Relaxed structures: NaCaBN2

In NaCaBN2, every Na atom was replaced by Li or K. Each began in the structure of NaCaBN2, and the atoms and the lattice relaxed within its symmetry.

NaCaBN2 (I-4m2), relaxed in PBEsol (Quantum ESPRESSO):
{"group": "I-4m2", "cell": {"a": 4.447, "c": 8.857}, "sites": [["B", "2d", 0, 0.5, 0.75], ["Ca", "2b", 0, 0, 0.5], ["N", "4f", 0, 0.5, 0.5976], ["Na", "2a", 0, 0, 0]]}

NaCaBN2 (I-4m2), relaxed in LDA (VASP):
{"group": "I-4m2", "cell": {"a": 4.372, "c": 8.821}, "sites": [["B", "2d", 0, 0.5, 0.75], ["Ca", "2b", 0, 0, 0.5], ["N", "4f", 0, 0.5, 0.598], ["Na", "2a", 0, 0, 0]]}

NaCaBN2 (I-4m2), relaxed in N12 (VASP):
{"group": "I-4m2", "cell": {"a": 4.42, "c": 8.855}, "sites": [["B", "2d", 0, 0.5, 0.75], ["Ca", "2b", 0, 0, 0.5], ["N", "4f", 0, 0.5, 0.5996], ["Na", "2a", 0, 0, 0]]}

NaCaBN2 (I-4m2), relaxed in r2SCAN (VASP):
{"group": "I-4m2", "cell": {"a": 4.463, "c": 8.898}, "sites": [["B", "2d", 0, 0.5, 0.75], ["Ca", "2b", 0, 0, 0.5], ["N", "4f", 0, 0.5, 0.5991], ["Na", "2a", 0, 0, 0]]}

NaCaBN2 (I-4m2), relaxed in PBE0 (VASP):
{"group": "I-4m2", "cell": {"a": 4.461, "c": 8.942}, "sites": [["B", "2d", 0, 0.5, 0.75], ["Ca", "2b", 0, 0, 0.5], ["N", "4f", 0, 0.5, 0.6001], ["Na", "2a", 0, 0, 0]]}

LiCaBN2 (I-4m2), unstable to distortion according to a learned potential, relaxed in PBEsol (Quantum ESPRESSO):
{"group": "I-4m2", "cell": {"a": 4.229, "c": 8.905}, "sites": [["B", "2d", 0, 0.5, 0.75], ["Ca", "2b", 0, 0, 0.5], ["Li", "2a", 0, 0, 0], ["N", "4f", 0, 0.5, 0.5987]]}

LiCaBN2 (I-4m2), unstable to distortion according to a learned potential, relaxed in LDA (VASP):
{"group": "I-4m2", "cell": {"a": 4.167, "c": 8.874}, "sites": [["B", "2d", 0, 0.5, 0.75], ["Ca", "2b", 0, 0, 0.5], ["Li", "2a", 0, 0, 0], ["N", "4f", 0, 0.5, 0.5992]]}

LiCaBN2 (I-4m2), unstable to distortion according to a learned potential, relaxed in N12 (VASP):
{"group": "I-4m2", "cell": {"a": 4.207, "c": 8.878}, "sites": [["B", "2d", 0, 0.5, 0.75], ["Ca", "2b", 0, 0, 0.5], ["Li", "2a", 0, 0, 0], ["N", "4f", 0, 0.5, 0.6003]]}

LiCaBN2 (I-4m2), unstable to distortion according to a learned potential, relaxed in PBE0 (VASP):
{"group": "I-4m2", "cell": {"a": 4.248, "c": 8.969}, "sites": [["B", "2d", 0, 0.5, 0.75], ["Ca", "2b", 0, 0, 0.5], ["Li", "2a", 0, 0, 0], ["N", "4f", 0, 0.5, 0.6008]]}

KCaBN2 (I-4m2), unstable to distortion according to a learned potential, relaxed in PBEsol (Quantum ESPRESSO):
{"group": "I-4m2", "cell": {"a": 4.752, "c": 8.933}, "sites": [["B", "2d", 0, 0.5, 0.75], ["Ca", "2b", 0, 0, 0.5], ["K", "2a", 0, 0, 0], ["N", "4f", 0, 0.5, 0.5987]]}

KCaBN2 (I-4m2), unstable to distortion according to a learned potential, relaxed in LDA (VASP):
{"group": "I-4m2", "cell": {"a": 4.686, "c": 8.897}, "sites": [["B", "2d", 0, 0.5, 0.75], ["Ca", "2b", 0, 0, 0.5], ["K", "2a", 0, 0, 0], ["N", "4f", 0, 0.5, 0.5991]]}

KCaBN2 (I-4m2), unstable to distortion according to a learned potential, relaxed in N12 (VASP):
{"group": "I-4m2", "cell": {"a": 4.739, "c": 8.973}, "sites": [["B", "2d", 0, 0.5, 0.75], ["Ca", "2b", 0, 0, 0.5], ["K", "2a", 0, 0, 0], ["N", "4f", 0, 0.5, 0.6013]]}

KCaBN2 (I-4m2), unstable to distortion according to a learned potential, relaxed in r2SCAN (VASP):
{"group": "I-4m2", "cell": {"a": 4.801, "c": 8.965}, "sites": [["B", "2d", 0, 0.5, 0.75], ["Ca", "2b", 0, 0, 0.5], ["K", "2a", 0, 0, 0], ["N", "4f", 0, 0.5, 0.5999]]}

KCaBN2 (I-4m2), unstable to distortion according to a learned potential, relaxed in PBE0 (VASP):
{"group": "I-4m2", "cell": {"a": 4.788, "c": 9.042}, "sites": [["B", "2d", 0, 0.5, 0.75], ["Ca", "2b", 0, 0, 0.5], ["K", "2a", 0, 0, 0], ["N", "4f", 0, 0.5, 0.6015]]}
